Relaxed structures: Fr5AgSb2

In Fr5AgSb2, one Sb atom in 8 was replaced by As or Sn. All runs used one cell of 32 atoms, in which the atoms and the lattice relaxed.

Fr5AgSb2 (R-3m), relaxed in r2SCAN (VASP):
{"group": "R-3m", "cell": {"a": 6.631, "c": 30.863}, "sites": [["Ag", "3b", 0, 0, 0.5], ["Fr", "3a", 0, 0, 0], ["Fr", "6c", 0, 0, 0.1368], ["Fr", "6c", 0, 0, 0.2831], ["Sb", "6c", 0, 0, 0.4128]]}

Fr5AgSb2 (R-3m), relaxed in PBEsol (VASP):
{"group": "R-3m", "cell": {"a": 6.489, "c": 30.3}, "sites": [["Ag", "3b", 0, 0, 0.5], ["Fr", "3a", 0, 0, 0], ["Fr", "6c", 0, 0, 0.136], ["Fr", "6c", 0, 0, 0.2833], ["Sb", "6c", 0, 0, 0.4121]]}

As substituting for Sb in Fr5AgSb2 (R-3m), 1 in 8, relaxed in r2SCAN (VASP):
{"group": "R3m", "cell": {"a": 13.206, "c": 30.669}, "sites": [["Ag", "3a", 0, 0, 0.9934], ["Ag", "9b", 0.0008, 0.5004, 0.0004], ["As", "3a", 0, 0, 0.9115], ["Fr", "3a", 0, 0, 0.2157], ["Fr", "3a", 0, 0, 0.3634], ["Fr", "3a", 0, 0, 0.5024], ["Fr", "3a", 0, 0, 0.6383], ["Fr", "3a", 0, 0, 0.7878], ["Fr", "9b", 0.0008, 0.5004, 0.3633], ["Fr", "9b", 0.004, 0.502, 0.6363], ["Fr", "9b", 0.167, 0.3341, 0.1161], ["Fr", "9b", 0.1676, 0.3352, 0.8327], ["Fr", "9b", 0.1716, 0.3431, 0.5522], ["Sb", "3a", 0, 0, 0.0822], ["Sb", "9b", 0.1667, 0.3334, 0.2461], ["Sb", "9b", 0.1676, 0.3351, 0.4215]]}

As substituting for Sb in Fr5AgSb2 (R-3m), 1 in 8, relaxed in PBEsol (VASP):
{"group": "R3m", "cell": {"a": 12.92, "c": 30.105}, "sites": [["Ag", "3a", 0, 0, 0.9939], ["Ag", "9b", 0.0005, 0.5003, 0.0004], ["As", "3a", 0, 0, 0.911], ["Fr", "3a", 0, 0, 0.2157], ["Fr", "3a", 0, 0, 0.3642], ["Fr", "3a", 0, 0, 0.5019], ["Fr", "3a", 0, 0, 0.637], ["Fr", "3a", 0, 0, 0.7873], ["Fr", "9b", 0.0003, 0.5002, 0.3642], ["Fr", "9b", 0.0036, 0.5018, 0.6354], ["Fr", "9b", 0.1668, 0.3336, 0.1163], ["Fr", "9b", 0.1675, 0.3349, 0.8329], ["Fr", "9b", 0.1714, 0.3428, 0.552], ["Sb", "3a", 0, 0, 0.0834], ["Sb", "9b", 0.1668, 0.3336, 0.2452], ["Sb", "9b", 0.1674, 0.3348, 0.4222]]}

Sn substituting for Sb in Fr5AgSb2 (R-3m), 1 in 8, spin-polarized, relaxed in r2SCAN (VASP):
{"group": "R3m", "cell": {"a": 13.281, "c": 30.966}, "sites": [["Ag", "3a", 0, 0, 0.0025], ["Ag", "9b", 0.1668, 0.3337, 0.3328], ["Fr", "3a", 0, 0, 0.2194], ["Fr", "3a", 0, 0, 0.3644], ["Fr", "3a", 0, 0, 0.5004], ["Fr", "3a", 0, 0, 0.6367], ["Fr", "3a", 0, 0, 0.7819], ["Fr", "9b", 0.1668, 0.3336, 0.5492], ["Fr", "9b", 0.1669, 0.3337, 0.6959], ["Fr", "9b", 0.1671, 0.3342, 0.1163], ["Fr", "9b", 0.1685, 0.337, 0.9708], ["Fr", "9b", 0.1689, 0.3379, 0.8324], ["Sb", "3a", 0, 0, 0.09], ["Sb", "9b", 0.0007, 0.5004, 0.0864], ["Sb", "9b", 0.1676, 0.3352, 0.2458], ["Sn", "3a", 0, 0, 0.9152]]}

Sn substituting for Sb in Fr5AgSb2 (R-3m), 1 in 8, spin-polarized, relaxed in PBEsol (VASP):
{"group": "R3m", "cell": {"a": 13.004, "c": 30.378}, "sites": [["Ag", "3a", 0, 0, 0.001], ["Ag", "9b", 0.1668, 0.3336, 0.3332], ["Fr", "3a", 0, 0, 0.2183], ["Fr", "3a", 0, 0, 0.3645], ["Fr", "3a", 0, 0, 0.4996], ["Fr", "3a", 0, 0, 0.6354], ["Fr", "3a", 0, 0, 0.7814], ["Fr", "9b", 0, 0.5, 0.3641], ["Fr", "9b", 0.0004, 0.5002, 0.7833], ["Fr", "9b", 0.1667, 0.3334, 0.5498], ["Fr", "9b", 0.1674, 0.3349, 0.8326], ["Fr", "9b", 0.1679, 0.3357, 0.9698], ["Sb", "3a", 0, 0, 0.0895], ["Sb", "9b", 0.001, 0.5005, 0.0876], ["Sb", "9b", 0.1672, 0.3345, 0.2454], ["Sn", "3a", 0, 0, 0.9129]]}
